Relaxed surfaces of RhBa2H6 (Fm-3m)

Miller indices refer to the conventional cell with roughly a = 8.0 Å. A slab's termination, or an adsorbate's site, needn't be the most stable one. Unless it was free, the lattice is the bulk crystal's, which may come from another functional.

A (111) slab (4 Ba, 12 H and 2 Rh atoms), relaxed in RPBE:
18
Lattice="5.7752 0 0 -2.8876 5.0015 0 0 0 22.8732" pbc="T T F"
Ba 2.888 1.667 7.982
H 0 1.417 8.077
H -1.661 4.293 8.077
H 1.661 4.293 8.077
Rh 0 0 9.049
H 1.226 0.708 10.031
H 4.549 0.708 10.031
H 2.888 3.586 10.031
Ba 0 3.334 10.303
Ba 0 0 12.57
H -1.226 2.626 12.842
H 1.226 2.626 12.842
H 0 4.75 12.842
Rh 0 3.334 13.824
H 0 1.917 14.796
H -1.227 4.043 14.796
H 1.227 4.043 14.796
Ba 2.888 1.667 14.891

A (111) slab with CO added as an adsorbate (4 Ba, 1 C, 12 H, 1 O and 2 Rh atoms), relaxed in RPBE with the first 9 atoms held:
20
Lattice="5.7752 0 0 -2.8876 5.0015 0 0 0 22.8732" pbc="T T F"
Ba 2.888 1.667 6.732
H 0 1.417 6.827
H -1.661 4.293 6.827
H 1.661 4.293 6.827
Rh 0 0 7.799
H 1.226 0.708 8.781
H 4.549 0.708 8.781
H 2.888 3.586 8.781
Ba 0 3.334 9.053
Ba 5.77 0.003 11.377
H -1.242 2.62 11.578
H 1.235 2.619 11.581
H -0.005 4.745 11.569
Rh -0.006 3.336 12.532
H -0.008 1.95 13.525
H -1.213 4.045 13.506
H 1.197 4.047 13.51
Ba 2.877 1.738 13.847
C 2.985 3.783 16.021
O 3.065 4.619 16.818

A (111) slab with CO added as an adsorbate (4 Ba, 1 C, 12 H, 1 O and 2 Rh atoms), relaxed in RPBE with the first 9 atoms held:
20
Lattice="5.7752 0 0 -2.8876 5.0015 0 0 0 22.8732" pbc="T T F"
Ba 2.888 1.667 6.732
H 0 1.417 6.827
H -1.661 4.293 6.827
H 1.661 4.293 6.827
Rh 0 0 7.799
H 1.226 0.708 8.781
H 4.549 0.708 8.781
H 2.888 3.586 8.781
Ba 0 3.334 9.053
Ba -2.887 4.999 11.365
H -1.23 2.623 11.588
H 1.23 2.62 11.579
H 0 4.75 11.573
Rh 0.003 3.336 12.54
H 0.003 1.948 13.527
H -1.201 4.037 13.524
H 1.214 4.037 13.52
Ba 2.887 1.674 13.836
C 3.42 2.486 16.718
O 3.675 2.752 17.811

A (111) slab with CO added as an adsorbate (4 Ba, 1 C, 12 H, 1 O and 2 Rh atoms), relaxed in RPBE with the first 9 atoms held:
20
Lattice="5.7752 0 0 -2.8876 5.0015 0 0 0 22.8732" pbc="T T F"
Ba 2.888 1.667 6.732
H 0 1.417 6.827
H -1.661 4.293 6.827
H 1.661 4.293 6.827
Rh 0 0 7.799
H 1.226 0.708 8.781
H 4.549 0.708 8.781
H 2.888 3.586 8.781
Ba 0 3.334 9.053
Ba 2.888 4.995 11.377
H 0 4.689 11.476
H -1.223 2.569 11.669
H 1.223 2.569 11.669
Rh 0 3.345 12.592
H -1.214 4.139 13.458
H 1.214 4.139 13.458
H 0 0.781 13.838
Ba 2.888 1.636 13.986
C 0 1.914 14.096
O 0 2.104 15.358

A (111) slab with N2 added as an adsorbate (4 Ba, 12 H, 2 N and 2 Rh atoms), relaxed in RPBE with the first 9 atoms held:
20
Lattice="5.7752 0 0 -2.8876 5.0015 0 0 0 22.8732" pbc="T T F"
Ba 2.888 1.667 6.732
H 0 1.417 6.827
H -1.661 4.293 6.827
H 1.661 4.293 6.827
Rh 0 0 7.799
H 1.226 0.708 8.781
H 4.549 0.708 8.781
H 2.888 3.586 8.781
Ba 0 3.334 9.053
Ba 2.884 4.999 11.345
H -1.232 2.623 11.581
H 1.224 2.622 11.592
H -0.005 4.75 11.592
Rh -0.008 3.33 12.556
H -0.012 1.924 13.532
H -1.228 4.029 13.532
H 1.202 4.028 13.539
Ba 2.875 1.66 13.773
N 2.254 1.301 16.761
N 2.097 1.211 17.867
